Relaxed structures: Ca3Pt2Rh2Ge4

One point defect at a time was put into Ca3Pt2Rh2Ge4: Ca vacancy (12-fold site); Pt-on-Rh antisite; Pt vacancy. The perfect cell has 33 atoms. Its lattice was held, and the atoms relaxed.

A neutral Ca vacancy (12-fold site) in Ca3Pt2Rh2Ge4 (Immm), 33-atom cell, relaxed in r2SCAN:
{"group": "P-1", "cell": {"a": 5.915, "b": 9.326, "c": 12.741, "alpha": 85.9, "beta": 76.58, "gamma": 72.06}, "sites": [["Ca", "2i", 0.026, 0.6654, 0.2914], ["Ca", "2i", 0.1669, 0.1678, 0], ["Ca", "2i", 0.3176, 0.6654, 0.7085], ["Ca", "2i", 0.3545, 0, 0.2911], ["Ge", "2i", 0.0492, 0.5001, 0.9022], ["Ge", "2i", 0.1336, 0.3327, 0.3974], ["Ge", "2i", 0.1974, 0, 0.6052], ["Ge", "2i", 0.2873, 0.8249, 0.0983], ["Ge", "2i", 0.3856, 0.8248, 0.9018], ["Ge", "2i", 0.469, 0.6673, 0.3974], ["Pt", "2i", 0.0971, 0.9999, 0.8057], ["Pt", "2i", 0.223, 0.329, 0.1995], ["Pt", "2i", 0.4227, 0.3291, 0.8005], ["Rh", "2i", 0.0834, 0.8344, 0.5005], ["Rh", "2i", 0.2506, 0.5, 0.4988], ["Rh", "2i", 0.416, 0.1656, 0.5005]]}

A neutral Ca vacancy (12-fold site) in Ca3Pt2Rh2Ge4 (Immm), 33-atom cell, relaxed in PBEsol:
{"group": "P-1", "cell": {"a": 5.862, "b": 9.194, "c": 12.725, "alpha": 86.13, "beta": 76.68, "gamma": 72.94}, "sites": [["Ca", "2i", 0.0245, 0.6651, 0.2935], ["Ca", "2i", 0.1714, 0.1662, 0], ["Ca", "2i", 0.318, 0.665, 0.7065], ["Ca", "2i", 0.3544, 0.0001, 0.2912], ["Ge", "2i", 0.0493, 0.5, 0.9014], ["Ge", "2i", 0.1342, 0.3324, 0.3962], ["Ge", "2i", 0.1966, 0, 0.6067], ["Ge", "2i", 0.2841, 0.8215, 0.0985], ["Ge", "2i", 0.3825, 0.8213, 0.9015], ["Ge", "2i", 0.4697, 0.6676, 0.3962], ["Pt", "2i", 0.0967, 0, 0.8064], ["Pt", "2i", 0.2234, 0.3285, 0.1988], ["Pt", "2i", 0.4222, 0.3284, 0.8011], ["Rh", "2i", 0.0841, 0.8347, 0.4994], ["Rh", "2i", 0.2501, 0.5, 0.4997], ["Rh", "2i", 0.4165, 0.1653, 0.4994]]}

A neutral Pt-on-Rh antisite in Ca3Pt2Rh2Ge4 (Immm), 33-atom cell, relaxed in r2SCAN:
33
Lattice="-4.1628 -4.2027 0 8.3257 -4.2027 0 -2.0814 -2.1014 12.393" pbc="T T T"
Ca 0.002 -4.2 0
Ca -0.002 -0.002 0
Ge 2.081 -6.304 1.21
Ge -2.084 -2.102 1.206
Ge 2.084 -2.1 1.206
Pt -2.081 -4.203 2.448
Pt 2.087 -4.202 2.445
Pt 6.238 -4.203 2.445
Ca -0.006 -6.308 3.591
Ca 4.169 -6.3 3.591
Ca 0 -2.101 3.581
Ge 2.127 -8.407 4.886
Ge -2.081 -4.203 4.902
Ge 2.036 -4.201 4.886
Rh -2.073 -6.31 6.214
Rh 2.081 -6.304 6.216
Rh 6.236 -6.298 6.214
Rh -4.153 -4.215 6.18
Rh -0.01 -4.191 6.18
Pt 4.163 -4.203 6.179
Ge 4.161 -6.355 7.51
Ge 0.001 -6.253 7.51
Ge 0 -2.101 7.49
Ca 2.075 -8.419 8.801
Ca -2.081 -4.203 8.811
Ca 2.088 -4.189 8.801
Pt -4.163 -6.304 9.943
Pt 0.009 -6.307 9.949
Pt 4.154 -6.302 9.949
Ge 0 -8.405 11.188
Ge -4.163 -4.204 11.182
Ge 0 -4.201 11.182
Ca 2.081 -6.304 12.391

A neutral Pt-on-Rh antisite in Ca3Pt2Rh2Ge4 (Immm), 33-atom cell, relaxed in PBEsol:
33
Lattice="-4.0895 -4.1998 0 8.1789 -4.1998 0 -2.0447 -2.0999 12.3832" pbc="T T T"
Ca 4.089 -4.2 0.002
Ge 2.045 -6.3 1.216
Ge -2.042 -2.101 1.212
Ge 2.042 -2.098 1.212
Pt -2.045 -4.2 2.435
Pt 2.041 -4.199 2.43
Pt 6.138 -4.201 2.43
Ca -0.008 -6.308 3.601
Ca 4.098 -6.292 3.601
Ca 0 -2.1 3.597
Ge 2.092 -8.399 4.866
Ge -2.045 -4.2 4.883
Ge 1.997 -4.2 4.866
Rh -2.036 -6.307 6.195
Rh 2.045 -6.3 6.198
Rh 6.126 -6.293 6.195
Rh -4.078 -4.211 6.191
Rh -0.011 -4.189 6.191
Pt 4.089 -4.2 6.187
Ge 0.001 -6.25 7.519
Ge 4.088 -6.349 7.519
Ge 0 -2.1 7.499
Ca 2.038 -8.413 8.78
Ca -2.045 -4.2 8.791
Ca 2.051 -4.187 8.78
Pt -4.089 -6.3 9.946
Pt 0.008 -6.302 9.953
Pt 4.082 -6.297 9.953
Ge 0 -8.4 11.173
Ge 4.082 -8.401 11.166
Ge 0.007 -4.199 11.166
Ca -2.044 -6.298 12.381
Ca -2.045 -2.102 12.381

A neutral Pt vacancy in Ca3Pt2Rh2Ge4 (Immm), 33-atom cell, relaxed in r2SCAN:
32
Lattice="-4.1628 -4.2027 0 8.3257 -4.2027 0 -2.0814 -2.1014 12.393" pbc="T T T"
Ca -4.163 -4.203 0.003
Ca 0.011 -4.208 0.011
Ca 4.151 -4.198 0.011
Ge 2.068 -6.253 1.218
Ge 2.095 -2.152 1.218
Ge -2.081 -2.101 1.266
Pt -2.062 -4.249 2.441
Pt 6.224 -4.156 2.441
Ca 0 -6.304 3.609
Ca 4.169 -6.312 3.611
Ca -0.006 -2.093 3.611
Ge 2.081 -8.417 4.898
Ge -2.081 -4.192 4.898
Ge 2.081 -4.203 4.921
Rh -2.082 -6.301 6.188
Rh 2.082 -6.307 6.188
Rh -4.163 -4.203 6.177
Rh 0 -4.199 6.17
Rh 4.163 -4.206 6.17
Rh -2.081 -2.101 6.21
Ge 0 -6.304 7.471
Ge 4.157 -6.302 7.478
Ge 0.006 -2.103 7.478
Ca 2.072 -8.398 8.781
Ca -2.072 -4.21 8.781
Ca 2.081 -4.203 8.79
Pt -4.177 -6.292 9.939
Pt 0 -6.304 9.94
Pt 4.177 -6.316 9.939
Ge -0.016 -8.414 11.194
Ge -4.163 -4.203 11.205
Ge 0.016 -4.194 11.194

A neutral Pt vacancy in Ca3Pt2Rh2Ge4 (Immm), 33-atom cell, relaxed in PBEsol:
32
Lattice="-4.0895 -4.1998 0 8.1789 -4.1998 0 -2.0447 -2.0999 12.3832" pbc="T T T"
Ca -4.089 -4.2 0.004
Ca -0.002 -4.212 0.015
Ca 4.091 -4.188 0.015
Ge 2.043 -6.22 1.24
Ge 2.047 -2.18 1.24
Ge -2.045 -2.1 1.272
Pt -2.037 -4.253 2.424
Pt 6.126 -4.147 2.424
Ca 0 -6.3 3.617
Ca 4.102 -6.306 3.622
Ca -0.013 -2.094 3.622
Ge 2.046 -8.407 4.876
Ge -2.046 -4.193 4.876
Ge 2.045 -4.2 4.879
Rh -2.045 -6.301 6.166
Rh 2.045 -6.299 6.166
Rh -4.089 -4.2 6.186
Rh 0.001 -4.198 6.173
Rh 4.088 -4.201 6.173
Rh -2.045 -2.1 6.186
Ge 0 -6.3 7.48
Ge 4.085 -6.295 7.484
Ge 0.005 -2.105 7.484
Ca 2.039 -8.386 8.762
Ca -2.039 -4.213 8.762
Ca 2.045 -4.2 8.777
Pt -4.122 -6.291 9.94
Pt 0 -6.3 9.941
Pt 4.122 -6.308 9.94
Ge -0.014 -8.403 11.185
Ge -4.089 -4.2 11.19
Ge 0.014 -4.197 11.185
